Relaxed structures from a DFT study of H2 adsorbed on Al/Sc-terminated Al3Sc(111)

They can include metastable forms and reference structures, such as a clean host or a free molecule. Learned potentials proposed many of the starting structures, and made any amorphous part.

A slab (Al48H2Sc16), relaxed in rev-vdW-DF2 with the first 32 atoms held:
66
Lattice="11.5808 0 0 -5.7904 10.0292 0 0 0 25" pbc="T T F"
Sc 0 0 6
Al 2.895 0 6
Sc 5.79 0 6
Al 8.686 0 6
Al -1.448 2.507 6
Al 1.448 2.507 6
Al 4.343 2.507 6
Al 7.238 2.507 6
Sc -2.895 5.015 6
Al 0 5.015 6
Sc 2.895 5.015 6
Al 5.79 5.015 6
Al -4.343 7.522 6
Al -1.448 7.522 6
Al 1.448 7.522 6
Al 4.343 7.522 6
Al 1.448 0.836 8.364
Al 4.343 0.836 8.364
Al 7.238 0.836 8.364
Al 10.133 0.836 8.364
Sc 0 3.343 8.364
Al 2.895 3.343 8.364
Sc 5.79 3.343 8.364
Al 8.686 3.343 8.364
Al -1.448 5.85 8.364
Al 1.448 5.85 8.364
Al 4.343 5.85 8.364
Al 7.238 5.85 8.364
Sc -2.895 8.358 8.364
Al 0 8.358 8.364
Sc 2.895 8.358 8.364
Al 5.79 8.358 8.364
Sc 2.89 1.675 10.721
Sc 8.68 1.673 10.719
Sc -0.005 6.69 10.719
Sc 5.786 6.689 10.717
Al -0.005 1.708 10.772
Al 5.786 1.707 10.773
Al -1.432 4.169 10.766
Al 1.413 4.164 10.771
Al 4.361 4.168 10.766
Al 7.208 4.165 10.776
Al -2.898 6.719 10.775
Al 2.891 6.723 10.77
Al -4.324 9.183 10.766
Al -1.481 9.179 10.773
Al 1.466 9.182 10.766
Al 4.309 9.178 10.77
Sc 5.787 0.002 13.059
Sc 11.576 0.003 13.057
Sc 2.89 5.016 13.058
Sc 8.681 5.018 13.088
Al -1.425 2.524 13.224
Al 4.362 2.526 13.241
Al -0.004 4.987 13.226
Al 5.775 4.989 13.225
Al -4.328 7.549 13.224
Al 1.462 7.542 13.238
Al -2.902 10.003 13.239
Al 2.885 10.005 13.24
Al 1.431 2.517 13.258
Al 7.223 2.52 13.262
Al -1.466 7.528 13.264
Al 4.322 7.533 13.251
H 8.514 4.666 15.236
H -2.681 5.349 15.233

A slab (Al48H2Sc16), relaxed in rev-vdW-DF2 with the first 32 atoms held:
66
Lattice="11.5808 0 0 -5.7904 10.0292 0 0 0 25" pbc="T T F"
Sc 0 0 6
Al 2.895 0 6
Sc 5.79 0 6
Al 8.686 0 6
Al -1.448 2.507 6
Al 1.448 2.507 6
Al 4.343 2.507 6
Al 7.238 2.507 6
Sc -2.895 5.015 6
Al 0 5.015 6
Sc 2.895 5.015 6
Al 5.79 5.015 6
Al -4.343 7.522 6
Al -1.448 7.522 6
Al 1.448 7.522 6
Al 4.343 7.522 6
Al 1.448 0.836 8.364
Al 4.343 0.836 8.364
Al 7.238 0.836 8.364
Al 10.133 0.836 8.364
Sc 0 3.343 8.364
Al 2.895 3.343 8.364
Sc 5.79 3.343 8.364
Al 8.686 3.343 8.364
Al -1.448 5.85 8.364
Al 1.448 5.85 8.364
Al 4.343 5.85 8.364
Al 7.238 5.85 8.364
Sc -2.895 8.358 8.364
Al 0 8.358 8.364
Sc 2.895 8.358 8.364
Al 5.79 8.358 8.364
Sc 2.889 1.674 10.719
Sc 8.681 1.674 10.721
Sc -0.005 6.689 10.717
Sc 5.785 6.69 10.719
Al -0.004 1.707 10.773
Al 5.785 1.708 10.772
Al -1.429 4.168 10.765
Al 1.418 4.165 10.776
Al 4.359 4.17 10.766
Al 7.204 4.165 10.772
Al -2.899 6.723 10.77
Al 2.892 6.719 10.776
Al -4.324 9.183 10.766
Al -1.482 9.178 10.77
Al 1.466 9.183 10.766
Al 4.31 9.179 10.773
Sc 5.786 0.002 13.058
Sc 11.577 0.002 13.059
Sc 2.891 5.017 13.089
Sc 8.681 5.017 13.057
Al -1.429 2.526 13.24
Al 4.364 2.523 13.225
Al -0.016 4.988 13.224
Al 5.787 4.987 13.225
Al -4.328 7.542 13.239
Al 1.463 7.548 13.224
Al -2.906 10.006 13.239
Al 2.888 10.003 13.24
Al 1.432 2.519 13.263
Al 7.221 2.517 13.256
Al -1.468 7.533 13.253
Al 4.325 7.529 13.262
H 2.723 4.668 15.237
H 3.106 5.352 15.235

A slab (Al48H2Sc16), relaxed in rev-vdW-DF2 with the first 32 atoms held:
66
Lattice="11.5808 0 0 -5.7904 10.0292 0 0 0 25" pbc="T T F"
Sc 0 0 6
Al 2.895 0 6
Sc 5.79 0 6
Al 8.686 0 6
Al -1.448 2.507 6
Al 1.448 2.507 6
Al 4.343 2.507 6
Al 7.238 2.507 6
Sc -2.895 5.015 6
Al 0 5.015 6
Sc 2.895 5.015 6
Al 5.79 5.015 6
Al -4.343 7.522 6
Al -1.448 7.522 6
Al 1.448 7.522 6
Al 4.343 7.522 6
Al 1.448 0.836 8.364
Al 4.343 0.836 8.364
Al 7.238 0.836 8.364
Al 10.133 0.836 8.364
Sc 0 3.343 8.364
Al 2.895 3.343 8.364
Sc 5.79 3.343 8.364
Al 8.686 3.343 8.364
Al -1.448 5.85 8.364
Al 1.448 5.85 8.364
Al 4.343 5.85 8.364
Al 7.238 5.85 8.364
Sc -2.895 8.358 8.364
Al 0 8.358 8.364
Sc 2.895 8.358 8.364
Al 5.79 8.358 8.364
Sc 2.891 1.674 10.72
Sc 8.682 1.674 10.721
Sc -0.004 6.689 10.721
Sc 5.787 6.688 10.721
Al -0.004 1.707 10.772
Al 5.787 1.707 10.772
Al -1.428 4.168 10.767
Al 1.415 4.164 10.772
Al 4.363 4.167 10.767
Al 7.205 4.164 10.772
Al -2.899 6.722 10.772
Al 2.892 6.722 10.772
Al -4.323 9.182 10.766
Al -1.48 9.179 10.772
Al 1.468 9.182 10.767
Al 4.31 9.179 10.772
Sc 5.788 0.002 13.06
Sc 11.579 0.002 13.06
Sc 2.892 5.016 13.059
Sc 8.683 5.016 13.06
Al -1.428 2.528 13.24
Al 4.362 2.528 13.239
Al -0.008 4.988 13.24
Al 5.782 4.988 13.24
Al -4.324 7.542 13.237
Al 1.467 7.542 13.24
Al -2.903 10.003 13.237
Al 2.887 10.002 13.24
Al 1.43 2.517 13.256
Al 7.22 2.518 13.256
Al -1.465 7.532 13.254
Al 4.326 7.532 13.256
H -3.092 8.371 16.623
H -3.104 8.396 17.375
